Relaxed crystal structures

Zn3Sb2O8 (P21/c), relaxed in r2SCAN+rVV10:
{"group": "P2_1/c", "cell": {"a": 7.238, "b": 8.817, "c": 10.547, "beta": 94.92}, "sites": [["Zn", "4e", 0.0967, 0.1859, 0.0765], ["Zn", "4e", 0.2145, 0.6757, 0.6498], ["Zn", "4e", 0.3954, 0.0266, 0.6209], ["Sb", "4e", 0.114, 0.0547, 0.3803], ["Sb", "4e", 0.4204, 0.6242, 0.4055], ["O", "4e", 0.0676, 0.2648, 0.381], ["O", "4e", 0.0879, 0.079, 0.5877], ["O", "4e", 0.1332, 0.0239, 0.2027], ["O", "4e", 0.1816, 0.6554, 0.4618], ["O", "4e", 0.3429, 0.5391, 0.933], ["O", "4e", 0.333, 0.6419, 0.2258], ["O", "4e", 0.3719, 0.2531, 0.1005], ["O", "4e", 0.5078, 0.0831, 0.8985]]}

Cd3(AsO4)2 (P21/c), relaxed in r2SCAN+rVV10:
{"group": "P2_1/c", "cell": {"a": 6.75, "b": 9.027, "c": 11.82, "beta": 88.93}, "sites": [["Cd", "4e", 0.1139, 0.1727, 0.0594], ["Cd", "4e", 0.2465, 0.667, 0.6396], ["Cd", "4e", 0.3902, 0.0576, 0.6306], ["As", "4e", 0.1097, 0.0449, 0.359], ["As", "4e", 0.3793, 0.5813, 0.3685], ["O", "4e", 0.0306, 0.2144, 0.4004], ["O", "4e", 0.0612, 0.0919, 0.6262], ["O", "4e", 0.1703, 0.0504, 0.2197], ["O", "4e", 0.1914, 0.5627, 0.4677], ["O", "4e", 0.3138, 0.498, 0.9345], ["O", "4e", 0.2877, 0.6433, 0.2461], ["O", "4e", 0.4542, 0.1986, 0.0746], ["O", "4e", 0.4508, 0.091, 0.83]]}

Cd3(PO4)2 (P21/c), relaxed in r2SCAN+rVV10:
{"group": "P2_1/c", "cell": {"a": 6.53, "b": 8.771, "c": 11.638, "beta": 88.12}, "sites": [["Cd", "4e", 0.1152, 0.178, 0.0599], ["Cd", "4e", 0.2424, 0.6632, 0.6431], ["Cd", "4e", 0.3929, 0.0533, 0.6373], ["P", "4e", 0.1089, 0.0466, 0.3571], ["P", "4e", 0.3758, 0.5881, 0.3719], ["O", "4e", 0.0286, 0.2025, 0.4004], ["O", "4e", 0.0552, 0.0805, 0.6293], ["O", "4e", 0.1646, 0.0586, 0.2277], ["O", "4e", 0.1972, 0.5674, 0.4643], ["O", "4e", 0.3007, 0.4944, 0.9258], ["O", "4e", 0.2917, 0.6543, 0.2613], ["O", "4e", 0.4632, 0.1952, 0.0772], ["O", "4e", 0.4492, 0.073, 0.8378]]}

Zn3(PO4)2 (P21/c), relaxed in r2SCAN+rVV10:
{"group": "P2_1/c", "cell": {"a": 6.368, "b": 8.616, "c": 10.614, "beta": 93.27}, "sites": [["Zn", "4e", 0.0823, 0.2211, 0.0772], ["Zn", "4e", 0.2483, 0.6391, 0.6345], ["Zn", "4e", 0.3859, 0.0208, 0.622], ["P", "4e", 0.1059, 0.0605, 0.3495], ["P", "4e", 0.4135, 0.6353, 0.3628], ["O", "4e", 0.0522, 0.2262, 0.3899], ["O", "4e", 0.0705, 0.0569, 0.6241], ["O", "4e", 0.125, 0.0532, 0.2045], ["O", "4e", 0.2266, 0.6585, 0.4488], ["O", "4e", 0.3131, 0.4958, 0.9171], ["O", "4e", 0.3417, 0.6774, 0.2246], ["O", "4e", 0.4056, 0.2446, 0.0921], ["O", "4e", 0.4716, 0.0354, 0.8555]]}

Ca3(AsO4)2 (P21/c), relaxed in r2SCAN+rVV10:
{"group": "P2_1/c", "cell": {"a": 6.867, "b": 9.291, "c": 11.85, "beta": 86.56}, "sites": [["Ca", "4e", 0.118, 0.1721, 0.0537], ["Ca", "4e", 0.2508, 0.6703, 0.6377], ["Ca", "4e", 0.3864, 0.0609, 0.6322], ["As", "4e", 0.1097, 0.0402, 0.3579], ["As", "4e", 0.3786, 0.5817, 0.3683], ["O", "4e", 0.0173, 0.2003, 0.4008], ["O", "4e", 0.0517, 0.0984, 0.6296], ["O", "4e", 0.1706, 0.0474, 0.2177], ["O", "4e", 0.1875, 0.5623, 0.4666], ["O", "4e", 0.31, 0.4921, 0.9324], ["O", "4e", 0.3026, 0.6457, 0.2463], ["O", "4e", 0.4637, 0.1963, 0.0733], ["O", "4e", 0.45, 0.0856, 0.8306]]}
